Relaxed point defects in MgZn4Se5 (I-4)

Each is one defect in a periodic cell, named by the atoms that it adds and removes. Nearby atoms may have rearranged, and its site needn't be the most stable one. Unless it was free, the lattice is the bulk crystal's, which may come from another functional.

Se in place of one Zn atom (Mg5Se26Zn19, charge +1, atomic moments summing to 0.7 μB), relaxed in r2SCAN+rVV10:
50
Lattice="0 9.0068 -5.7016 9.0068 0 -5.7016 -4.5034 -4.5034 -8.5524" pbc="T T T"
Zn 3.599 1.768 -17.104
Se 0.088 4.324 -15.813
Se 5.411 2.679 -15.746
Se 1.855 0.92 -15.623
Mg 4.488 4.512 -14.253
Zn 2.722 -0.896 -14.248
Zn 0.929 2.643 -14.18
Se 0.924 -1.851 -12.874
Se -0.956 1.868 -12.892
Se 4.478 -0.006 -12.8
Se 2.666 3.546 -12.755
Se 6.334 5.431 -12.775
Se -2.677 5.444 -12.72
Zn 1.854 -3.613 -11.485
Zn 5.395 -1.768 -11.365
Mg 0.014 0.032 -11.434
Zn 3.597 1.76 -11.361
Zn -1.776 3.615 -11.392
Zn 7.198 3.609 -11.412
Zn 5.412 7.225 -11.411
Zn 1.808 5.286 -11.308
Se 3.552 -2.655 -10.028
Se -1.997 -0.75 -10.036
Se 5.431 2.65 -10.025
Se 3.593 6.335 -10.033
Se 7.192 8.046 -9.957
Se 1.823 0.931 -9.894
Se -0.016 4.487 -9.945
Se -0.518 -2.528 -8.884
Mg -4.471 -4.499 -8.566
Zn 2.788 -0.863 -8.571
Zn 6.275 0.905 -8.551
Zn 2.642 8.063 -8.615
Zn -2.808 0.996 -8.482
Zn 0.882 2.721 -8.516
Mg 4.5 4.484 -8.534
Zn -0.91 6.271 -8.527
Se -0.952 1.841 -7.171
Se 8.057 1.842 -7.167
Se 0.931 7.145 -7.18
Se 4.516 0.009 -7.112
Se 2.645 3.563 -7.062
Se 1.087 -1.817 -7.037
Mg -0.062 0.031 -5.65
Zn 3.604 1.785 -5.702
Zn 1.773 5.389 -5.71
Se -0.025 4.506 -4.298
Se -1.866 -0.946 -4.184
Se 1.848 0.935 -4.225
Zn 0.793 2.689 -2.907
